Relaxed point defects in Tl4Ti3S14 (C2/c)

Each is one defect in a periodic cell, named by the atoms that it adds and removes. Nearby atoms may have rearranged, and its site needn't be the most stable one. Unless it was free, the lattice is the bulk crystal's, which may come from another functional.

One S vacancy (S55Ti12Tl16), relaxed in r2SCAN+rVV10:
83
Lattice="10.1777 -4.0034 0.08 5.8513 4.0034 11.9286 -4.3264 -8.0068 11.8486" pbc="T T T"
S 6.777 -3.518 1.161
S 1.17 -1.195 2.439
S 6.857 -5.197 3.534
Tl 7.241 -2.049 4.23
S 4.131 -1.735 4.701
S 7.529 -6.665 4.805
S 11.447 -3.509 4.886
Ti 1.626 -1.952 4.924
S 9.716 -4.61 5.101
S 6.399 -3.573 7.017
Ti 4.332 -2.073 6.962
S 4.558 -4.504 7.086
S 1.87 -2.218 7.205
Tl 1.531 -5.191 7.325
S 5.747 -8.205 7.509
Tl 11.644 -1.35 7.472
S 5.973 -0.332 7.48
Tl 8.827 -5.609 7.933
S 3.997 0.1 7.851
S 9.01 -2.494 8.271
Ti 6.93 -9.98 8.956
Ti 6.881 -2.094 9.062
S 4.616 -2.857 9.488
S -0.07 -3.908 9.895
S 10.036 0.152 10.042
Tl 5.122 -6.008 10.106
Tl 5.138 2.045 10.108
S 8.116 -8.193 10.381
S 8.047 -0.21 10.423
Tl 2.098 -9.282 10.544
S 1.894 -6.32 10.636
Tl 2.065 -1.31 10.572
S 5.348 -9.313 10.722
S 12.064 -2.329 10.655
Ti 9.586 -2.071 10.833
S 5.311 -1.387 10.762
Ti -0.569 -6.033 10.86
S 9.26 -4.56 10.895
S -2.659 -7.375 10.957
S 7.546 -3.445 11.082
S 4.185 -4.638 12.816
Ti 2.092 -5.978 12.906
Ti 12.262 -1.964 12.944
S 14.359 -0.615 12.877
S 2.458 -3.528 13.003
S -0.37 -5.692 13.129
S 9.807 -1.711 13.128
S 6.36 1.306 13.129
S 6.353 -6.718 13.153
Tl 9.592 1.238 13.229
Tl 9.609 -6.722 13.364
S 3.599 0.205 13.433
S 3.594 -7.821 13.458
Tl 6.591 -10.027 13.75
S 1.597 -8.124 13.849
Tl 6.642 -2.05 13.763
S 11.779 -4.092 13.904
S 7.006 -5.224 14.409
Ti 4.758 -6.037 14.905
Ti 4.775 1.99 14.881
S 2.521 -5.191 15.389
S 7.957 -0.091 15.929
S 7.893 -8.128 15.987
Tl 2.942 -2.025 16.053
S 5.967 0.213 16.346
S 5.899 -7.83 16.393
Tl -0.068 -6.729 16.472
S 9.891 -5.727 16.649
Tl 10.124 -2.764 16.555
S 3.161 -6.675 16.657
S 7.086 -3.526 16.784
Ti 7.423 -5.983 16.905
S 5.346 -4.614 16.974
S 2.004 -3.407 18.745
Ti 10.098 -6.054 18.922
S 0.26 -4.492 18.948
S 4.178 -1.309 19.045
S 7.629 -6.332 19.169
Tl 4.443 -5.896 19.679
S 9.601 -3.912 19.837
S 4.843 -2.804 20.288
S 10.54 -6.81 21.407
S 4.918 -4.48 22.679

One S vacancy (S55Ti12Tl16, charge +2), loosely relaxed in r2SCAN+rVV10:
83
Lattice="10.1777 -4.0034 0.08 5.8513 4.0034 11.9286 -4.3264 -8.0068 11.8486" pbc="T T T"
S 6.776 -3.506 1.164
S 1.174 -1.168 2.447
Ti -1.067 -2.003 2.965
S 6.868 -5.184 3.556
Tl 7.208 -2.045 4.241
S 4.081 -1.699 4.716
S 7.533 -6.673 4.81
S 11.435 -3.493 4.904
Ti 1.607 -1.943 4.934
S 9.703 -4.59 5.12
S 6.353 -3.423 6.903
Ti 4.273 -2.064 6.983
Tl 1.603 -5.249 7.097
S 4.617 -4.518 7.089
S 1.803 -2.296 7.202
S 8.52 -1.352 7.231
Tl 11.744 -1.321 7.432
S 5.66 -8.166 7.549
S 5.786 -0.229 7.547
Tl 8.707 -5.897 7.79
S 3.785 0.079 7.924
S 3.664 -7.921 7.971
S 9.18 -2.83 8.494
Ti 6.929 -2.022 8.994
S 4.684 -2.845 9.48
S -0.103 -3.89 9.829
Tl 5.257 -5.964 10.031
S 10.077 0.087 10.045
Tl 5.136 1.986 10.127
S 8.116 -8.226 10.443
Tl 2.105 -1.263 10.421
S 8.083 -0.229 10.443
Ti -0.63 -6.096 10.483
Tl 2.034 -9.316 10.61
S 5.317 -9.295 10.735
S 1.743 -6.28 10.749
S 12.061 -2.318 10.736
S 5.332 -1.358 10.744
S 9.249 -4.524 10.914
S -2.644 -7.264 11.023
Ti 9.6 -2.06 10.984
S 7.52 -3.412 11.088
S 4.348 -4.66 12.79
Ti 2.335 -5.903 12.915
S 2.618 -3.511 12.932
S 14.358 -0.61 12.878
Ti 12.267 -1.958 12.993
S 6.387 -6.71 13.126
S 6.366 1.338 13.127
S 9.811 -1.704 13.252
Tl 9.586 1.229 13.329
Tl 9.764 -6.483 13.426
S 3.615 0.212 13.448
S 3.609 -7.788 13.459
S 1.586 -8.009 13.823
Tl 6.568 -2.01 13.758
Tl 6.074 -10.15 13.876
S 11.807 -4.089 13.978
S 7.104 -5.234 14.38
Ti 4.857 -6.034 14.921
S 2.58 -5.188 15.374
S 7.989 -8.154 15.872
S 7.951 -0.08 15.929
Tl 3.02 -2.02 16.049
S 5.998 -7.866 16.297
S 5.953 0.214 16.326
Tl 10.159 -2.716 16.524
S 3.198 -6.697 16.624
Tl -0.024 -6.764 16.701
S 9.942 -5.735 16.661
S 7.17 -3.576 16.723
Ti 7.49 -6.023 16.857
S 5.415 -4.624 16.944
S 1.963 -3.409 18.781
Ti 10.047 -6.051 18.94
S 0.235 -4.49 19.024
S 4.085 -1.207 19.02
S 7.613 -6.352 19.131
Tl 4.412 -6.079 19.652
S 4.783 -2.763 20.15
Ti 12.67 -5.948 20.856
S 10.499 -6.805 21.436
S 4.859 -4.472 22.639

One S vacancy (S55Ti12Tl16, charge +1, atomic moments summing to 0.7 μB), loosely relaxed in r2SCAN+rVV10:
83
Lattice="10.1777 -4.0034 0.08 5.8513 4.0034 11.9286 -4.3264 -8.0068 11.8486" pbc="T T T"
S 6.754 -3.509 1.18
S 1.152 -1.17 2.455
Ti -1.086 -2.008 2.973
S 6.851 -5.186 3.561
Tl 7.17 -1.992 4.202
S 4.067 -1.695 4.71
S 7.511 -6.677 4.814
S 11.421 -3.504 4.919
Ti 1.598 -1.95 4.938
S 9.689 -4.602 5.129
S 6.353 -3.404 6.886
Ti 4.268 -2.057 6.979
Tl 1.622 -5.275 7.117
S 4.624 -4.511 7.071
S 1.803 -2.307 7.201
S 8.518 -1.336 7.228
Tl 11.764 -1.314 7.434
S 5.719 -8.195 7.548
S 5.777 -0.217 7.538
Tl 8.699 -5.924 7.813
S 3.778 0.082 7.924
S 3.721 -7.934 7.95
S 9.178 -2.822 8.483
Ti 6.907 -9.949 8.982
Ti 6.929 -2.014 8.982
S 4.683 -2.836 9.467
S -0.021 -3.873 9.813
S 10.077 0.094 10.046
Tl 5.182 -5.95 10.067
Tl 5.121 1.989 10.134
S 8.081 -0.223 10.433
S 8.208 -8.192 10.472
Tl 2.098 -1.266 10.495
Tl 2.101 -9.263 10.614
S 1.916 -6.288 10.588
Ti -0.486 -6.051 10.626
S 12.061 -2.307 10.736
S 5.332 -1.35 10.733
S 5.37 -9.272 10.762
S 9.252 -4.519 10.9
Ti 9.596 -2.055 10.976
S -2.553 -7.237 11.083
S 7.519 -3.414 11.069
Ti 2.221 -5.875 12.835
S 4.292 -4.597 12.795
S 2.552 -3.476 12.942
S 14.338 -0.609 12.893
Ti 12.251 -1.966 13.002
S 6.347 -6.757 13.119
S 6.343 1.337 13.135
S 9.795 -1.702 13.244
Tl 9.571 1.248 13.29
Tl 9.61 -6.784 13.375
S 3.513 -7.797 13.466
S 3.591 0.204 13.453
S 1.465 -7.937 13.794
Tl 6.564 -2.057 13.753
Tl 6.07 -10.123 13.864
S 11.774 -4.112 13.935
S 7.071 -5.274 14.361
Ti 4.794 -6.037 14.878
S 2.551 -5.152 15.356
S 7.951 -8.182 15.898
S 7.94 -0.084 15.92
Tl 2.98 -2.019 16.055
S 5.959 -7.853 16.305
S 5.944 0.209 16.326
Tl 10.158 -2.776 16.504
Tl -0.02 -6.758 16.646
S 3.166 -6.649 16.625
S 9.945 -5.775 16.658
S 7.169 -3.589 16.71
Ti 7.481 -6.029 16.856
S 5.409 -4.636 16.928
S 2.012 -3.401 18.805
Ti 10.093 -6.065 18.941
S 0.286 -4.499 19.04
S 4.139 -1.239 19.049
S 7.641 -6.351 19.132
Tl 4.45 -6.021 19.651
S 4.846 -2.762 20.229
S 10.569 -6.792 21.469
S 4.943 -4.444 22.67

One S vacancy (S55Ti12Tl16, charge -2), loosely relaxed in r2SCAN+rVV10:
83
Lattice="10.1777 -4.0034 0.08 5.8513 4.0034 11.9286 -4.3264 -8.0068 11.8486" pbc="T T T"
S 6.813 -3.493 1.242
S 1.182 -1.196 2.438
S 6.898 -5.167 3.581
Tl 7.228 -1.943 4.436
S 7.57 -6.654 4.84
S 4.16 -1.69 4.773
S 11.441 -3.513 4.893
Ti 1.642 -1.966 4.925
S 9.732 -4.646 5.124
S 6.413 -3.568 7.023
S 4.524 -4.354 7.094
Ti 4.344 -1.871 7.08
S 1.844 -2.375 7.156
Tl 1.522 -5.301 7.265
S 6.392 -0.398 7.421
S 5.756 -8.188 7.482
Tl 11.645 -1.483 7.503
S 3.77 -7.866 7.915
S 3.394 0.163 7.879
Tl 8.814 -5.575 8.015
S 9.163 -2.633 8.43
Ti 6.944 -1.987 8.974
S 4.674 -2.769 9.49
Tl 5.207 1.619 9.563
S -0.058 -3.956 9.823
Tl 5.178 -5.932 10.047
S 10.08 0.14 10.127
Tl 2.023 -1.152 10.153
S 8.126 -8.206 10.317
S 8.09 -0.235 10.487
Tl 2.083 -9.343 10.624
S 1.886 -6.378 10.592
S 5.363 -9.274 10.697
S 12.061 -2.281 10.747
Ti -0.579 -6.055 10.817
S 5.37 -1.308 10.761
S -2.673 -7.363 10.941
Ti 9.591 -2.113 10.89
S 9.263 -4.585 11.107
S 7.543 -3.465 11.148
S 4.191 -4.655 12.738
Ti 2.085 -5.981 12.854
S 2.467 -3.537 12.865
S 14.364 -0.632 12.875
Ti 12.268 -1.946 13.002
S 6.351 -6.734 13.135
S -0.373 -5.672 13.072
S 6.352 1.336 13.103
S 9.813 -1.696 13.215
Tl 9.617 1.232 13.256
S 3.576 -7.824 13.452
Tl 9.675 -6.687 13.468
S 3.602 0.209 13.464
Tl 6.619 -10.047 13.746
Tl 6.633 -2.021 13.719
S 1.58 -8.093 13.86
S 11.792 -4.078 13.982
S 6.991 -5.232 14.385
Ti 4.735 -6.017 14.863
Ti 4.789 1.996 14.88
S 2.503 -5.136 15.302
S 7.983 -0.099 15.893
S 7.857 -8.129 16.016
Tl 2.952 -2.016 16.032
S 5.993 0.198 16.315
S 5.862 -7.803 16.39
Tl 10.15 -2.709 16.524
S 3.105 -6.596 16.611
S 9.85 -5.688 16.636
S 7.065 -3.516 16.746
Tl -0.074 -6.768 16.819
Ti 7.388 -5.963 16.907
S 5.317 -4.594 16.941
S 1.951 -3.393 18.716
Ti 10.066 -6.008 18.917
S 0.177 -4.426 18.957
S 4.177 -1.369 18.998
S 7.605 -6.27 19.163
Tl 4.435 -6.072 19.673
S 4.802 -2.873 20.254
Ti 12.771 -5.99 20.857
S 10.532 -6.779 21.394
S 4.877 -4.502 22.662

One S vacancy (S55Ti12Tl16, charge -4), loosely relaxed in r2SCAN+rVV10:
83
Lattice="10.1777 -4.0034 0.08 5.8513 4.0034 11.9286 -4.3264 -8.0068 11.8486" pbc="T T T"
S 6.811 -3.522 1.247
S 1.205 -1.182 2.436
Ti -1.019 -2.015 2.966
S 6.923 -5.193 3.588
Tl 7.196 -1.898 4.607
S 4.172 -1.676 4.748
S 7.6 -6.688 4.841
S 11.464 -3.501 4.879
Ti 1.699 -1.97 4.93
S 9.757 -4.64 5.112
S 4.524 -4.339 7.064
S 6.479 -3.705 7.081
Ti 4.317 -1.853 7.1
S 1.817 -2.403 7.166
Tl 1.523 -5.314 7.307
S 6.424 -0.426 7.369
S 5.747 -8.169 7.496
Tl 11.616 -1.46 7.481
S 3.756 -7.84 7.926
S 3.371 0.194 7.865
Tl 8.841 -5.642 7.973
S 9.163 -2.675 8.407
Ti 6.92 -2.031 8.947
S 4.643 -2.789 9.468
Tl 5.258 1.585 9.483
S -0.076 -3.964 9.846
Tl 5.161 -5.916 10.033
Tl 2.001 -1.18 10.115
S 10.066 0.123 10.132
S 8.107 -8.219 10.341
S 8.076 -0.268 10.485
Tl 2.068 -9.332 10.648
S 1.87 -6.387 10.59
S 5.339 -9.284 10.708
S 12.05 -2.312 10.747
S 5.357 -1.324 10.738
Ti -0.577 -6.064 10.849
Ti 9.566 -2.139 10.866
S -2.688 -7.37 10.954
S 9.236 -4.611 11.106
S 7.527 -3.47 11.149
S 4.194 -4.648 12.709
S 2.47 -3.523 12.825
Ti 2.102 -5.974 12.869
S 14.366 -0.656 12.868
Ti 12.272 -1.971 13
S 6.373 -6.691 13.132
S -0.379 -5.674 13.102
S 6.381 1.35 13.094
S 9.816 -1.728 13.214
Tl 9.618 1.189 13.281
S 3.605 -7.807 13.459
Tl 9.677 -6.685 13.52
S 3.622 0.195 13.467
Tl 6.643 -2.014 13.719
Tl 6.641 -10.015 13.763
S 1.608 -8.098 13.865
S 11.815 -4.1 13.994
S 7.008 -5.185 14.389
Ti 4.745 -5.981 14.869
S 2.494 -5.092 15.29
S 8.005 -0.111 15.89
S 7.843 -8.125 16.041
Tl 2.95 -2.023 16.07
S 6.006 0.177 16.3
S 5.84 -7.783 16.4
S 3.091 -6.541 16.623
S 9.857 -5.664 16.634
Tl 10.161 -2.702 16.552
Tl -0.056 -6.787 16.824
S 7.06 -3.471 16.755
Ti 7.391 -5.933 16.897
S 5.313 -4.559 16.95
S 1.923 -3.398 18.725
Ti 10.01 -5.993 18.922
S 10.314 -8.417 19.041
S 4.161 -1.35 19.01
S 7.572 -6.244 19.183
Tl 4.49 -6.084 19.643
S 4.774 -2.863 20.264
Ti 12.736 -5.987 20.856
S 10.507 -6.785 21.394
S 4.863 -4.512 22.667

One S vacancy (S55Ti12Tl16, charge -3, atomic moments summing to 0.8 μB), loosely relaxed in r2SCAN+rVV10:
83
Lattice="10.1777 -4.0034 0.08 5.8513 4.0034 11.9286 -4.3264 -8.0068 11.8486" pbc="T T T"
S 6.817 -3.509 1.254
S 1.196 -1.19 2.445
Ti -1.028 -2.017 2.974
S 6.914 -5.192 3.593
Tl 7.157 -1.963 4.547
S 4.165 -1.69 4.732
S 7.592 -6.68 4.851
S 11.464 -3.497 4.878
Ti 1.705 -1.972 4.946
S 9.757 -4.634 5.113
S 4.543 -4.379 7.07
S 6.466 -3.655 7.052
Ti 4.327 -1.879 7.103
S 1.806 -2.396 7.18
Tl 1.532 -5.272 7.256
S 6.44 -0.401 7.388
S 5.745 -8.186 7.493
Tl 11.634 -1.503 7.494
S 3.759 -7.866 7.928
S 3.381 0.201 7.869
Tl 8.838 -5.584 7.984
S 9.172 -2.652 8.43
Ti 6.92 -2.005 8.944
S 4.658 -2.806 9.483
Tl 5.239 1.575 9.518
S -0.071 -3.965 9.834
Tl 5.198 -5.889 10.01
Tl 2.03 -1.161 10.12
S 10.065 0.136 10.143
S 8.115 -8.214 10.331
S 8.078 -0.261 10.514
S 1.876 -6.387 10.585
Tl 2.07 -9.359 10.661
S 5.352 -9.278 10.703
S 5.359 -1.332 10.747
Ti -0.59 -6.063 10.822
S 12.053 -2.288 10.753
S -2.684 -7.368 10.946
Ti 9.576 -2.127 10.885
S 9.258 -4.596 11.116
S 7.537 -3.472 11.16
S 4.19 -4.656 12.724
Ti 2.087 -5.983 12.844
S 2.466 -3.537 12.846
S 14.37 -0.648 12.879
Ti 12.276 -1.96 13.006
S 6.357 -6.725 13.134
S -0.375 -5.676 13.075
S 6.366 1.347 13.101
S 9.824 -1.713 13.226
Tl 9.614 1.205 13.3
S 3.583 -7.815 13.448
Tl 9.682 -6.683 13.473
S 3.619 0.201 13.464
Tl 6.653 -1.985 13.705
Tl 6.618 -10.071 13.772
S 1.591 -8.089 13.861
S 11.81 -4.096 13.985
S 6.993 -5.222 14.385
Ti 4.736 -6.007 14.854
S 2.507 -5.124 15.288
S 7.998 -0.116 15.897
S 7.86 -8.116 16.02
Tl 2.974 -1.987 16.045
S 6 0.175 16.312
S 5.862 -7.789 16.383
Tl 10.16 -2.673 16.528
S 3.106 -6.582 16.599
S 9.844 -5.671 16.642
S 7.064 -3.509 16.741
Tl -0.061 -6.83 16.852
Ti 7.385 -5.952 16.906
S 5.315 -4.589 16.939
S 1.937 -3.387 18.718
Ti 10.055 -6.001 18.923
S 10.336 -8.414 19.039
S 4.169 -1.358 19.012
S 7.596 -6.256 19.163
Tl 4.426 -6.122 19.681
S 4.788 -2.872 20.258
Ti 12.759 -5.992 20.864
S 10.52 -6.78 21.395
S 4.864 -4.51 22.664

One S vacancy (S55Ti12Tl16, charge -1, atomic moments summing to 0.8 μB), loosely relaxed in r2SCAN+rVV10:
83
Lattice="10.1777 -4.0034 0.08 5.8513 4.0034 11.9286 -4.3264 -8.0068 11.8486" pbc="T T T"
S 6.781 -3.505 1.171
S 1.181 -1.179 2.459
Ti -1.065 -1.997 2.97
S 6.874 -5.184 3.549
S 2.124 -4.082 4.023
Tl 7.212 -2.03 4.232
S 4.153 -1.721 4.721
S 7.543 -6.648 4.826
S 11.458 -3.493 4.904
Ti 1.661 -1.937 4.945
S 9.736 -4.607 5.129
S 4.617 -4.523 7.032
S 6.446 -3.562 6.98
Ti 4.4 -2.074 7.011
S 1.896 -2.227 7.219
Tl 1.546 -5.182 7.324
S 5.733 -8.226 7.486
S 6.016 -0.288 7.514
Tl 11.668 -1.399 7.559
S 3.992 0.11 7.833
Tl 8.828 -5.51 8.001
S 9.096 -2.516 8.3
Ti 6.867 -2.08 9.045
S 4.592 -2.895 9.49
S -0.085 -3.922 9.838
Tl 5.166 -5.968 10.065
S 10.008 0.17 10.113
Tl 5.114 1.979 10.13
S 8.105 -8.205 10.332
Tl 2.048 -1.302 10.361
Tl 2.098 -9.28 10.539
S 8.015 -0.222 10.466
S 1.89 -6.318 10.597
S 5.345 -9.324 10.701
S 12.059 -2.33 10.668
Ti -0.575 -6.028 10.837
Ti 9.529 -2.098 10.808
S 5.269 -1.418 10.768
S -2.662 -7.373 10.943
S 9.244 -4.575 11.023
S 7.517 -3.458 11.123
S 4.189 -4.633 12.774
Ti 2.092 -5.954 12.864
S 2.467 -3.512 12.931
Ti 12.248 -1.957 12.945
S 14.365 -0.602 12.891
S 6.351 -6.708 13.136
S -0.369 -5.659 13.094
S 9.823 -1.704 13.148
S 6.374 1.32 13.15
Tl 9.606 1.219 13.247
S 3.584 -7.803 13.43
S 3.616 0.221 13.448
Tl 9.647 -6.674 13.474
Tl 6.608 -10.033 13.737
Tl 6.68 -2.015 13.733
S 1.585 -8.094 13.817
S 11.797 -4.083 13.915
S 6.996 -5.22 14.403
Ti 4.743 -6.021 14.876
S 2.509 -5.16 15.343
S 7.863 -8.129 15.979
Tl 2.943 -2.009 16.03
S 5.868 -7.821 16.37
S 5.985 0.23 16.37
Tl -0.066 -6.756 16.516
Tl 10.13 -2.743 16.48
S 3.13 -6.642 16.623
S 9.863 -5.727 16.645
S 7.076 -3.536 16.792
Ti 7.391 -5.988 16.908
S 5.326 -4.614 16.964
S 1.985 -3.417 18.717
Ti 10.079 -6.071 18.918
S 0.24 -4.501 18.944
S 4.172 -1.342 19.014
S 7.61 -6.348 19.166
Tl 4.449 -5.966 19.697
S 9.592 -3.927 19.829
S 4.83 -2.831 20.265
Ti 12.773 -6 20.859
S 10.535 -6.832 21.396
S 4.915 -4.479 22.672

One S vacancy (S55Ti12Tl16), loosely relaxed in HSE06:
83
Lattice="10.1777 -4.0034 0.08 5.8513 4.0034 11.9286 -4.3264 -8.0068 11.8486" pbc="T T T"
S 6.775 -3.555 1.179
S 1.151 -1.22 2.439
S 6.886 -5.218 3.528
S 2.107 -4.071 3.989
Tl 7.184 -2.053 4.244
S 4.12 -1.723 4.708
S 7.559 -6.673 4.783
S 11.451 -3.537 4.861
Ti 1.631 -1.95 4.919
S 9.736 -4.628 5.082
S 6.381 -3.559 7.032
Ti 4.344 -2.077 6.958
S 4.558 -4.485 7.119
S 1.889 -2.215 7.195
Tl 1.511 -5.177 7.307
Tl 11.621 -1.339 7.449
S 5.732 -8.225 7.517
S 5.954 -0.335 7.488
Tl 8.878 -5.603 7.92
S 3.992 0.088 7.856
S 9.006 -2.492 8.281
Ti 6.926 -9.977 8.958
Ti 6.895 -2.092 9.06
S 4.642 -2.832 9.483
S -0.078 -3.925 9.885
S 10.022 0.129 10.032
Tl 5.071 -6.011 10.117
Tl 5.085 2.051 10.12
S 8.125 -8.21 10.374
S 8.053 -0.227 10.431
Tl 2.111 -9.269 10.569
S 1.882 -6.324 10.648
Tl 2.074 -1.284 10.604
S 5.371 -9.302 10.705
S 12.052 -2.321 10.666
S 5.333 -1.375 10.742
Ti 9.585 -2.077 10.821
S -2.644 -7.35 10.941
Ti -0.568 -6.03 10.853
S 9.264 -4.524 10.875
S 7.559 -3.428 11.08
S 4.174 -4.665 12.825
Ti 2.095 -5.982 12.909
Ti 12.262 -1.967 12.946
S 14.342 -0.641 12.894
S 2.462 -3.567 13.026
S -0.355 -5.688 13.116
S 9.817 -1.714 13.108
S 6.338 1.294 13.146
S 6.326 -6.727 13.178
Tl 9.582 1.222 13.198
Tl 9.593 -6.736 13.341
S 3.586 0.223 13.439
S 3.584 -7.805 13.464
Tl 6.642 -10.029 13.742
Tl 6.69 -2.05 13.76
S 1.606 -8.101 13.864
S 11.784 -4.071 13.918
S 6.977 -5.242 14.412
Ti 4.751 -6.04 14.907
Ti 4.779 1.982 14.879
S 2.54 -5.213 15.392
S 7.895 -8.111 15.977
Tl 2.888 -2.024 16.067
S 5.986 0.235 16.337
S 5.916 -7.81 16.37
Tl -0.052 -6.745 16.49
S 3.182 -6.686 16.643
Tl 10.144 -2.781 16.57
S 9.872 -5.727 16.654
S 7.086 -3.559 16.763
Ti 7.419 -5.985 16.901
S 5.359 -4.633 16.957
S 1.986 -3.385 18.76
Ti 10.094 -6.054 18.921
S 0.259 -4.459 18.974
S 4.15 -1.3 19.066
S 7.64 -6.332 19.156
Tl 4.498 -5.894 19.666
S 9.604 -3.933 19.852
S 4.814 -2.784 20.291
S 10.559 -6.784 21.404
S 4.918 -4.444 22.658

One S vacancy (S55Ti12Tl16, charge -1, atomic moments summing to 0.8 μB), relaxed in HSE06:
83
Lattice="10.1777 -4.0034 0.08 5.8513 4.0034 11.9286 -4.3264 -8.0068 11.8486" pbc="T T T"
S 6.783 -3.543 1.202
S 1.16 -1.204 2.45
Ti -1.061 -2.009 2.967
S 6.904 -5.205 3.552
S 2.117 -4.061 3.994
Tl 7.167 -2.035 4.25
S 4.139 -1.727 4.735
S 7.577 -6.658 4.809
S 11.464 -3.526 4.873
Ti 1.652 -1.944 4.931
S 9.754 -4.625 5.106
S 6.405 -3.54 6.975
Ti 4.381 -2.076 7.009
S 4.597 -4.497 7.055
S 1.901 -2.229 7.195
Tl 1.518 -5.175 7.297
S 5.722 -8.236 7.5
Tl 11.628 -1.394 7.501
S 5.975 -0.296 7.497
S 3.985 0.099 7.811
Tl 8.889 -5.458 8.006
S 9.132 -2.51 8.321
Ti 6.866 -2.063 9.051
S 4.574 -2.855 9.489
S -0.09 -3.938 9.835
Tl 5.119 -5.938 10.071
S 10.02 0.158 10.116
Tl 5.045 1.97 10.129
S 8.116 -8.216 10.333
Tl 2.074 -1.288 10.447
S 8.049 -0.241 10.488
Tl 2.121 -9.268 10.573
S 1.876 -6.325 10.621
S 5.371 -9.313 10.687
S 12.066 -2.323 10.688
Ti -0.578 -6.03 10.822
Ti 9.555 -2.107 10.784
S 5.258 -1.393 10.754
S -2.648 -7.355 10.923
S 9.274 -4.546 11.014
S 7.55 -3.456 11.111
S 4.171 -4.662 12.795
Ti 2.089 -5.969 12.878
S 14.352 -0.627 12.91
S 2.462 -3.554 12.968
Ti 12.261 -1.961 12.96
S -0.36 -5.667 13.079
S 9.842 -1.715 13.127
S 6.324 -6.713 13.158
Tl 9.592 1.182 13.189
S 6.346 1.311 13.16
S 3.574 -7.792 13.446
Tl 9.619 -6.701 13.42
S 3.604 0.233 13.459
Tl 6.654 -10.031 13.724
Tl 6.729 -2.027 13.7
S 1.593 -8.08 13.841
S 11.803 -4.064 13.938
S 6.971 -5.233 14.401
Ti 4.747 -6.028 14.881
S 2.537 -5.184 15.35
S 7.861 -8.11 15.966
Tl 2.892 -2.01 16.063
S 5.883 -7.806 16.358
S 5.998 0.242 16.352
Tl -0.041 -6.774 16.548
Tl 10.147 -2.757 16.497
S 3.162 -6.654 16.613
S 9.849 -5.723 16.655
S 7.077 -3.564 16.762
Ti 7.393 -5.987 16.892
S 5.342 -4.628 16.947
S 1.965 -3.395 18.741
Ti 10.077 -6.06 18.921
S 0.233 -4.459 18.969
S 4.142 -1.323 19.038
S 7.618 -6.336 19.142
Tl 4.514 -5.97 19.687
S 9.6 -3.941 19.853
S 4.798 -2.809 20.264
Ti 12.768 -5.987 20.863
S 10.556 -6.803 21.397
S 4.915 -4.448 22.643

One S vacancy (S55Ti12Tl16, charge -2), relaxed in HSE06:
83
Lattice="10.1777 -4.0034 0.08 5.8513 4.0034 11.9286 -4.3264 -8.0068 11.8486" pbc="T T T"
S 6.808 -3.541 1.27
S 1.161 -1.217 2.432
S 6.926 -5.199 3.582
Tl 7.18 -1.94 4.476
S 7.603 -6.676 4.819
S 4.145 -1.697 4.796
S 11.446 -3.551 4.87
Ti 1.645 -1.975 4.918
S 9.749 -4.667 5.101
S 6.389 -3.552 7.037
S 4.502 -4.305 7.126
S 1.841 -2.371 7.141
Ti 4.328 -1.859 7.093
Tl 1.493 -5.285 7.243
S 6.368 -0.396 7.44
S 5.741 -8.194 7.494
Tl 11.628 -1.496 7.472
S 3.771 -7.875 7.93
S 3.374 0.149 7.888
Tl 8.878 -5.555 7.997
S 9.149 -2.617 8.426
Ti 6.939 -1.986 8.967
S 4.699 -2.753 9.49
Tl 5.19 1.604 9.543
S -0.065 -3.976 9.819
Tl 5.131 -5.926 10.057
Tl 2.051 -1.13 10.142
S 10.078 0.124 10.105
S 8.137 -8.223 10.318
S 8.104 -0.247 10.466
S 1.872 -6.383 10.614
Tl 2.099 -9.33 10.66
S 5.385 -9.266 10.68
S 5.404 -1.311 10.747
Ti -0.579 -6.055 10.811
S 12.056 -2.281 10.757
S -2.664 -7.345 10.922
Ti 9.597 -2.106 10.869
S 9.276 -4.555 11.075
S 7.569 -3.444 11.128
S 4.171 -4.686 12.765
Ti 2.084 -5.993 12.87
S 2.461 -3.578 12.904
S 14.348 -0.659 12.894
Ti 12.271 -1.955 13.013
S -0.364 -5.681 13.061
S 6.333 1.324 13.12
S 6.323 -6.738 13.159
S 9.828 -1.699 13.189
Tl 9.602 1.202 13.21
Tl 9.652 -6.701 13.433
S 3.565 -7.812 13.47
S 3.592 0.218 13.471
Tl 6.661 -10.056 13.74
Tl 6.691 -2.02 13.704
S 1.587 -8.076 13.881
S 11.8 -4.061 13.998
S 6.969 -5.245 14.386
Ti 4.739 -6.023 14.871
Ti 4.796 1.98 14.879
S 2.531 -5.163 15.312
S 7.987 -0.079 15.878
S 7.851 -8.106 15.994
Tl 2.897 -2.009 16.05
S 6.013 0.206 16.3
S 5.873 -7.783 16.374
S 3.138 -6.607 16.607
S 9.838 -5.676 16.649
Tl 10.175 -2.715 16.553
S 7.069 -3.544 16.718
Tl -0.066 -6.79 16.879
Ti 7.387 -5.964 16.895
S 5.333 -4.606 16.925
S 1.934 -3.36 18.735
Ti 10.064 -5.994 18.922
S 10.355 -8.382 19.047
S 4.146 -1.349 19.022
S 7.617 -6.27 19.14
Tl 4.475 -6.059 19.657
S 4.772 -2.845 20.256
Ti 12.764 -5.975 20.861
S 10.548 -6.751 21.392
S 4.877 -4.469 22.631
